Relaxed point defects in Zn19Hf20N40 (Cm)

Each is one defect in a periodic cell, named by the atoms that it adds and removes. Nearby atoms may have rearranged, and its site needn't be the most stable one. Unless it was free, the lattice is the bulk crystal's, which may come from another functional.

One interstitial H atom (HHf20N40Zn19), relaxed in r2SCAN with the lattice free:
80
Lattice="-5.9805 -8.1165 0.0012 -5.9806 8.1165 0.0012 5.287 -0.0001 -9.9263" pbc="T T T"
Zn -0.716 -4.91 -9.911
Zn -0.716 1.607 -9.911
Zn -0.717 4.889 -9.908
Zn -0.717 8.041 -9.908
Hf 1.814 -3.307 -9.654
Hf 1.814 0.004 -9.653
Hf -4.128 -1.651 -9.6
Hf -4.154 1.575 -9.624
Hf 1.827 3.239 -9.625
N -6.127 -1.651 -8.661
N -0.256 -6.518 -8.618
N -0.238 -3.265 -8.614
N -0.238 -0.039 -8.614
N -0.256 3.215 -8.618
N -3.736 -3.284 -8.333
N 2.256 -1.651 -8.339
N -3.736 -0.019 -8.333
N 2.246 1.597 -8.35
N -3.734 3.217 -8.348
H -2.82 6.465 -7.861
Zn -2.048 -6.559 -7.411
Zn -2.039 -3.29 -7.431
Zn -2.039 -0.013 -7.43
Zn -2.047 3.257 -7.411
Hf -5.575 -3.242 -7.181
Hf -5.576 -0.06 -7.181
Hf 0.47 -1.651 -7.137
Hf 0.504 1.607 -7.142
Hf -5.477 3.206 -7.142
N -1.555 -4.884 -6.129
N -1.566 -1.652 -6.13
N -7.512 0.055 -6.059
N -1.555 1.58 -6.129
N -1.532 4.759 -6.06
N -5.041 -4.895 -5.876
N -5.086 -1.651 -5.882
N 0.925 -0.031 -5.865
N -5.041 1.592 -5.876
N -5.055 4.844 -5.864
Zn -3.34 -4.904 -4.97
Zn -3.379 -1.652 -4.977
Zn 2.65 -0.017 -4.997
Zn -3.34 1.601 -4.971
Zn -3.331 4.83 -4.996
Hf -0.816 -3.28 -4.66
Hf -6.872 -1.652 -4.748
Hf -0.816 -0.023 -4.66
Hf -6.755 1.576 -4.657
Hf -0.774 3.238 -4.658
N -2.888 -3.269 -3.652
N -2.888 -0.035 -3.652
N -2.901 6.465 -3.655
N -2.884 -6.508 -3.637
N -2.884 3.205 -3.637
N -6.374 -3.259 -3.383
N -0.395 -1.652 -3.375
N -6.374 -0.044 -3.383
N -0.388 1.572 -3.362
N -6.369 3.241 -3.361
Zn -4.662 -6.528 -2.467
Zn -4.675 -3.263 -2.488
Zn -4.675 -0.04 -2.489
Zn -4.662 3.225 -2.467
Zn -4.668 6.465 -2.469
Hf -8.112 -3.269 -2.194
Hf -2.138 -1.651 -2.185
Hf -8.112 -0.034 -2.194
Hf -2.134 1.605 -2.194
Hf -8.115 3.208 -2.193
N -4.21 -4.89 -1.162
N -4.206 -1.652 -1.16
N -10.181 -0.021 -1.167
N -4.211 1.587 -1.162
N -4.2 4.835 -1.169
N -7.698 -4.894 -0.9
N -7.678 -1.651 -0.92
N -1.722 -0.028 -0.898
N -7.698 1.592 -0.9
N -7.703 4.842 -0.896
Zn -5.992 -1.652 0.001
